Relaxed structures: Pnma SrCaSi(001) on Pna21 ZnSiN2(010)

2 cells of SrCaSi(001) on 3 of ZnSiN2(010), with [010] along [001]; the film is strained by +2.2% and −2.8% in the plane and +0.2% along its normal. The learned potential PET-MAD placed the film on the substrate, for up to three pairs of terminations. DFT then relaxed up to 6 Å on each side of the interface, with the rest of the substrate held and the rest of the film rigid, and the same atoms of each slab alone.

The interface (20 Ca, 72 N, 56 Si, 20 Sr and 36 Zn atoms), relaxed in r2SCAN+rVV10:
204
Lattice="5.0186 0 0 0 15.6866 0 0 0 53.76" pbc="T T F"
N 3.021 2.119 6.652
N 3.021 7.348 6.652
N 3.021 12.576 6.652
Zn 4.898 2.077 6.945
Zn 4.898 7.306 6.945
Zn 4.898 12.535 6.945
N 0.799 0.33 7.051
N 0.799 5.558 7.051
N 0.799 10.787 7.051
Si 2.425 0.675 7.159
Si 2.425 5.904 7.159
Si 2.425 11.133 7.159
N 3.295 4.924 8.243
N 3.295 10.153 8.243
N 3.295 15.382 8.243
Zn 2.499 3.094 8.335
Zn 2.499 8.323 8.335
Zn 2.499 13.551 8.335
Si 0.018 4.845 8.407
Si 0.018 10.074 8.407
Si 0.018 15.302 8.407
N 0.479 3.181 8.582
N 0.479 8.41 8.582
N 0.479 13.639 8.582
N 0.472 0.561 9.823
N 0.472 5.79 9.823
N 0.472 11.019 9.823
Zn 2.509 0.447 10.023
Si 5.011 2.239 9.979
Zn 2.509 5.676 10.023
Si 5.011 7.468 9.979
Zn 2.509 10.905 10.023
Si 5.011 12.697 9.979
N 3.272 2.33 10.127
N 3.272 7.559 10.127
N 3.272 12.788 10.127
N 0.766 2.91 11.378
N 0.766 8.138 11.378
N 0.766 13.367 11.378
Si 2.505 2.994 11.532
Zn 0 4.793 11.539
Si 2.505 8.223 11.532
Zn 0 10.021 11.539
Si 2.505 13.451 11.532
Zn 0 15.25 11.539
N 2.985 4.665 11.703
N 2.985 9.894 11.703
N 2.985 15.123 11.703
N 2.985 2.051 12.928
N 2.985 7.28 12.928
N 2.985 12.509 12.928
Si 2.506 0.38 13.095
Zn 0 2.178 13.099
Si 2.506 5.609 13.095
Zn 0 7.407 13.099
Si 2.506 10.838 13.095
Zn 0 12.636 13.099
N 0.771 0.291 13.259
N 0.771 5.52 13.259
N 0.771 10.749 13.259
N 3.28 4.938 14.494
N 3.28 10.166 14.494
N 3.28 15.395 14.494
Zn 2.51 3.051 14.653
Si 5.015 4.849 14.658
Zn 2.51 8.28 14.653
Si 5.015 10.078 14.658
Zn 2.51 13.509 14.653
Si 5.015 15.307 14.658
N 0.476 3.178 14.825
N 0.476 8.407 14.825
N 0.476 13.636 14.825
N 0.476 0.563 16.05
N 0.476 5.792 16.05
N 0.476 11.021 16.05
Zn 2.51 0.436 16.221
Si 5.015 2.235 16.217
Zn 2.51 5.665 16.221
Si 5.015 7.463 16.217
Zn 2.51 10.894 16.221
Si 5.015 12.692 16.217
N 3.28 2.323 16.381
N 3.28 7.552 16.381
N 3.28 12.781 16.381
N 0.771 2.906 17.616
N 0.771 8.134 17.616
N 0.771 13.363 17.616
Si 2.506 2.994 17.78
Zn 0 4.792 17.776
Si 2.506 8.223 17.78
Zn 0 10.021 17.776
Si 2.506 13.452 17.78
Zn 0 15.25 17.776
N 2.985 4.665 17.947
N 2.985 9.894 17.947
N 2.985 15.123 17.947
N 2.991 2.043 19.17
N 2.986 7.285 19.172
N 2.975 12.523 19.198
Si 2.51 0.373 19.349
Zn 0.004 2.163 19.338
Si 2.513 5.608 19.323
Zn 5.013 7.401 19.32
Zn 5.009 12.663 19.346
Si 2.501 10.851 19.352
N 0.773 0.278 19.503
N 0.779 5.527 19.457
N 0.759 10.769 19.505
N 3.307 4.911 20.689
Si 0.02 4.814 20.833
N 3.253 10.191 20.779
N 3.277 15.388 20.755
Zn 2.538 3.023 20.921
Zn 2.485 8.292 20.877
Si 4.994 10.095 20.882
Si 5.015 15.324 20.911
N 0.506 3.164 21.034
N 0.449 8.421 21.04
Zn 2.51 13.508 20.997
N 0.446 13.629 21.085
N 0.544 5.792 22.172
N 0.499 0.595 22.296
N 0.456 11.015 22.333
Zn 2.571 5.57 22.416
Si 4.995 7.402 22.38
Zn 2.52 0.505 22.508
Si 0.047 2.284 22.492
Si 5.003 12.72 22.505
N 3.259 7.48 22.566
Zn 2.471 10.886 22.62
N 3.336 2.37 22.654
N 3.278 12.741 22.836
Zn 4.739 9.718 23.66
N 0.858 3.006 23.835
N 0.687 8.05 23.817
N 0.779 13.436 23.848
Zn 0.213 4.955 23.929
Zn 4.88 15.211 23.883
Si 2.411 8.059 23.979
Si 2.594 2.995 24.135
N 3.186 4.721 24.164
Si 2.47 13.637 24.192
N 2.97 15.274 24.193
N 2.915 9.7 24.316
Si 2.345 5.7 25.422
Sr 0.072 11.814 25.596
Ca 4.98 7.263 26.044
Sr 4.935 3.342 26.171
Ca 2.643 0.527 26.29
Ca 2.624 9.734 26.628
Si 2.625 13.077 26.621
Ca 0.113 14.071 28.091
Si 0.116 9.388 28.172
Si 0.12 1.284 28.348
Sr 2.53 3.698 29.032
Sr 2.598 11.568 29.265
Sr 2.595 7.486 29.914
Sr 2.61 15.473 30.193
Si 0.086 5.324 30.937
Si 0.086 13.167 30.937
Ca 0.087 2.291 31.18
Ca 0.087 10.134 31.18
Ca 2.596 4.658 32.561
Ca 2.596 12.501 32.561
Si 2.597 1.618 32.804
Si 2.597 9.462 32.804
Sr 0.088 7.258 33.522
Sr 0.088 15.101 33.522
Sr 0.091 3.339 34.78
Sr 0.091 11.183 34.78
Si 2.6 5.543 35.499
Si 2.6 13.386 35.499
Ca 2.599 0.734 35.739
Ca 2.599 8.577 35.739
Ca 0.089 6.21 37.127
Ca 0.089 14.053 37.127
Si 0.089 1.406 37.366
Si 0.089 9.25 37.366
Sr 2.598 3.609 38.09
Sr 2.598 11.453 38.09
Sr 2.595 7.529 39.341
Sr 2.595 15.373 39.341
Si 0.086 5.324 40.062
Si 0.086 13.167 40.062
Ca 0.087 2.291 40.306
Ca 0.087 10.134 40.306
Ca 2.596 4.658 41.687
Ca 2.596 12.501 41.687
Si 2.597 1.618 41.93
Si 2.597 9.462 41.93
Sr 0.09 7.296 42.651
Sr 0.09 15.139 42.651
Sr 0.089 3.389 43.897
Sr 0.089 11.232 43.897
Si 2.595 5.494 44.713
Si 2.595 13.337 44.713
Ca 2.599 0.667 44.856
Ca 2.599 8.51 44.856
Si 0.085 1.49 46.313
Ca 0.085 6.41 46.305
Si 0.085 9.334 46.313
Ca 0.085 14.253 46.305
Sr 2.595 3.203 47.142
Sr 2.595 11.046 47.142

The strained slab of Pnma SrCaSi(001) alone (20 Ca, 20 Si and 20 Sr atoms), relaxed in r2SCAN+rVV10:
60
Lattice="5.0186 0 0 0 15.6866 0 0 0 34.56" pbc="T T F"
Sr 0.052 3.728 6.566
Sr 0.051 11.57 6.574
Ca 2.559 0.512 7.409
Si 2.562 5.434 7.404
Ca 2.562 8.354 7.401
Si 2.56 13.278 7.409
Ca 0.058 6.251 8.865
Ca 0.055 14.097 8.87
Si 0.051 1.426 9.003
Si 0.051 9.268 9.001
Sr 2.564 3.524 9.814
Sr 2.562 11.366 9.814
Sr 2.568 7.47 11.063
Sr 2.57 15.312 11.066
Si 0.054 5.303 11.788
Si 0.054 13.146 11.788
Ca 0.055 2.269 12.031
Ca 0.055 10.112 12.031
Ca 2.565 4.636 13.413
Ca 2.565 12.479 13.413
Si 2.565 1.597 13.656
Si 2.565 9.44 13.656
Sr 0.056 7.236 14.374
Sr 0.056 15.079 14.374
Sr 0.059 3.318 15.631
Sr 0.059 11.161 15.631
Si 2.568 5.521 16.35
Si 2.568 13.365 16.35
Ca 2.567 0.712 16.59
Ca 2.567 8.555 16.59
Ca 0.057 6.189 17.979
Ca 0.057 14.032 17.979
Si 0.057 1.385 18.218
Si 0.057 9.228 18.218
Sr 2.566 3.588 18.941
Sr 2.566 11.431 18.941
Sr 2.563 7.508 20.193
Sr 2.563 15.351 20.193
Si 0.054 5.303 20.914
Si 0.054 13.146 20.914
Ca 0.055 2.269 21.157
Ca 0.055 10.112 21.157
Ca 2.565 4.636 22.539
Ca 2.565 12.479 22.539
Si 2.565 1.597 22.782
Si 2.565 9.44 22.782
Sr 0.059 7.274 23.502
Sr 0.059 15.117 23.502
Sr 0.057 3.367 24.748
Sr 0.057 11.211 24.748
Si 2.563 5.472 25.564
Si 2.563 13.315 25.564
Ca 2.567 0.645 25.707
Ca 2.567 8.489 25.707
Si 0.054 1.469 27.164
Ca 0.053 6.388 27.156
Si 0.054 9.312 27.164
Ca 0.053 14.232 27.156
Sr 2.563 3.181 27.994
Sr 2.563 11.025 27.994

The interface (20 Ca, 72 N, 56 Si, 20 Sr and 36 Zn atoms), relaxed in r2SCAN+rVV10:
204
Lattice="5.0186 0 0 0 15.6866 0 0 0 53.76" pbc="T T F"
N 0.751 2.886 6.633
N 0.751 8.115 6.633
N 0.751 13.344 6.633
Zn 4.914 4.562 6.945
Zn 4.914 9.791 6.945
Zn 4.914 15.019 6.945
N 3.003 4.673 7.017
N 3.003 9.901 7.017
N 3.003 15.13 7.017
Si 2.286 3.154 7.117
Si 2.286 8.383 7.117
Si 2.286 13.612 7.117
N 3.003 2.047 8.204
N 3.003 7.276 8.204
N 3.003 12.505 8.204
Zn 5.012 2.131 8.311
Zn 5.012 7.36 8.311
Zn 5.012 12.589 8.311
Si 2.498 0.385 8.375
Si 2.498 5.614 8.375
Si 2.498 10.843 8.375
N 0.764 0.284 8.549
N 0.764 5.513 8.549
N 0.764 10.742 8.549
N 3.273 4.958 9.798
N 3.273 10.187 9.798
N 3.273 15.416 9.798
Zn 2.506 3.071 9.986
Si 5.015 4.846 9.959
Zn 2.506 8.3 9.986
Si 5.015 10.075 9.959
Zn 2.506 13.529 9.986
Si 5.015 15.304 9.959
N 0.473 3.169 10.107
N 0.473 8.397 10.107
N 0.473 13.626 10.107
N 0.478 0.561 11.349
N 0.478 5.79 11.349
N 0.478 11.019 11.349
Zn 2.509 0.439 11.525
Si 0 2.233 11.506
Zn 2.509 5.668 11.525
Si 0 7.462 11.506
Zn 2.509 10.897 11.525
Si 0 12.691 11.506
N 3.28 2.323 11.672
N 3.28 7.552 11.672
N 3.28 12.781 11.672
N 0.771 2.906 12.907
N 0.771 8.134 12.907
N 0.771 13.363 12.907
Si 2.506 2.994 13.071
Zn 0 4.792 13.067
Si 2.506 8.223 13.071
Zn 0 10.021 13.067
Si 2.506 13.452 13.071
Zn 0 15.25 13.067
N 2.985 4.665 13.238
N 2.985 9.894 13.238
N 2.985 15.123 13.238
N 2.985 2.051 14.463
N 2.985 7.28 14.463
N 2.985 12.509 14.463
Si 2.506 0.38 14.631
Zn 0 2.178 14.635
Si 2.506 5.609 14.631
Zn 0 7.407 14.635
Si 2.506 10.838 14.631
Zn 0 12.636 14.635
N 0.771 0.291 14.795
N 0.771 5.52 14.795
N 0.771 10.749 14.795
N 3.28 4.938 16.029
N 3.28 10.166 16.029
N 3.28 15.395 16.029
Zn 2.51 3.051 16.189
Si 5.015 4.849 16.193
Zn 2.51 8.28 16.189
Si 5.015 10.078 16.193
Zn 2.51 13.509 16.189
Si 5.015 15.307 16.193
N 0.476 3.178 16.36
N 0.476 8.407 16.36
N 0.476 13.636 16.36
N 0.476 0.563 17.586
N 0.476 5.792 17.586
N 0.476 11.021 17.586
Zn 2.51 0.436 17.757
Si 5.015 2.235 17.753
Zn 2.51 5.665 17.757
Si 5.015 7.463 17.753
Zn 2.51 10.894 17.757
Si 5.015 12.692 17.753
N 3.28 2.323 17.917
N 3.28 7.552 17.917
N 3.28 12.781 17.917
N 0.773 13.38 19.139
N 0.781 2.902 19.159
N 0.758 8.118 19.163
Si 2.519 2.991 19.319
Zn 0.013 4.781 19.301
Si 2.497 8.225 19.322
Zn 4.987 10.002 19.294
Si 2.51 13.458 19.318
Zn 0.021 15.275 19.327
N 2.999 4.668 19.453
N 2.958 9.898 19.488
N 3.006 15.127 19.477
N 3.036 2.075 20.709
N 2.962 7.286 20.729
N 2.953 12.508 20.717
Si 2.518 5.602 20.832
Zn 4.99 12.591 20.771
Si 2.556 0.406 20.864
Zn 0.054 2.209 20.942
Zn 4.994 7.381 20.877
Si 2.453 10.829 20.9
N 0.82 0.324 21.038
N 0.784 5.5 21.046
N 0.708 10.709 21.014
N 3.309 4.915 22.227
N 3.188 10.172 22.313
N 3.342 15.424 22.262
Si 0.022 4.795 22.448
Si 4.916 10.076 22.444
Zn 2.626 3.043 22.541
Zn 2.413 8.362 22.528
Zn 2.47 13.569 22.465
N 0.484 13.671 22.516
Si 0.055 15.357 22.455
N 0.612 3.173 22.696
N 0.38 8.406 22.663
Si 4.704 12.554 23.492
Zn 2.278 5.86 23.604
N 0.391 11.082 23.736
Zn 2.616 0.752 23.82
N 0.377 5.796 23.846
N 0.653 0.475 23.888
Si 4.758 7.402 23.923
N 3.213 12.83 24.146
Si 0.17 2.162 24.156
N 3.502 2.377 24.208
N 3.11 7.466 24.214
Zn 2.247 10.956 24.382
Sr 3.932 4.514 25.71
Ca 1.94 7.571 26.258
Ca 1.118 15.4 26.274
Si 1.175 2.713 26.398
Sr 4.066 12.279 26.384
Si 1.682 10.416 26.775
Ca 3.747 1.873 27.898
Ca 4.187 9.429 28.061
Si 3.98 6.559 28.28
Si 3.883 14.655 28.318
Sr 1.364 4.516 28.89
Sr 1.54 12.373 29.15
Sr 1.381 0.544 30.14
Sr 1.571 8.338 30.168
Si 3.979 2.738 30.931
Si 3.979 10.582 30.931
Ca 3.98 5.772 31.174
Ca 3.98 13.615 31.174
Ca 1.472 3.405 32.555
Ca 1.472 11.248 32.555
Si 1.472 6.444 32.798
Si 1.472 14.287 32.798
Sr 3.982 0.805 33.516
Sr 3.982 8.648 33.516
Sr 3.984 4.723 34.774
Sr 3.984 12.566 34.774
Si 1.475 2.52 35.493
Si 1.475 10.363 35.493
Ca 1.474 7.329 35.733
Ca 1.474 15.172 35.733
Ca 3.983 1.852 37.121
Ca 3.983 9.696 37.121
Si 3.983 6.656 37.36
Si 3.983 14.499 37.36
Sr 1.473 4.453 38.084
Sr 1.473 12.296 38.084
Sr 1.47 0.533 39.336
Sr 1.47 8.376 39.336
Si 3.979 2.738 40.056
Si 3.979 10.582 40.056
Ca 3.98 5.772 40.3
Ca 3.98 13.615 40.3
Ca 1.472 3.405 41.681
Ca 1.472 11.248 41.681
Si 1.472 6.444 41.924
Si 1.472 14.287 41.924
Sr 3.984 0.767 42.645
Sr 3.984 8.61 42.645
Sr 3.983 4.673 43.891
Sr 3.983 12.517 43.891
Si 1.47 2.569 44.707
Si 1.47 10.412 44.707
Ca 1.474 7.396 44.85
Ca 1.474 15.239 44.85
Ca 3.978 1.653 46.299
Si 3.979 6.572 46.307
Ca 3.978 9.496 46.299
Si 3.979 14.415 46.307
Sr 1.47 4.86 47.136
Sr 1.47 12.703 47.136
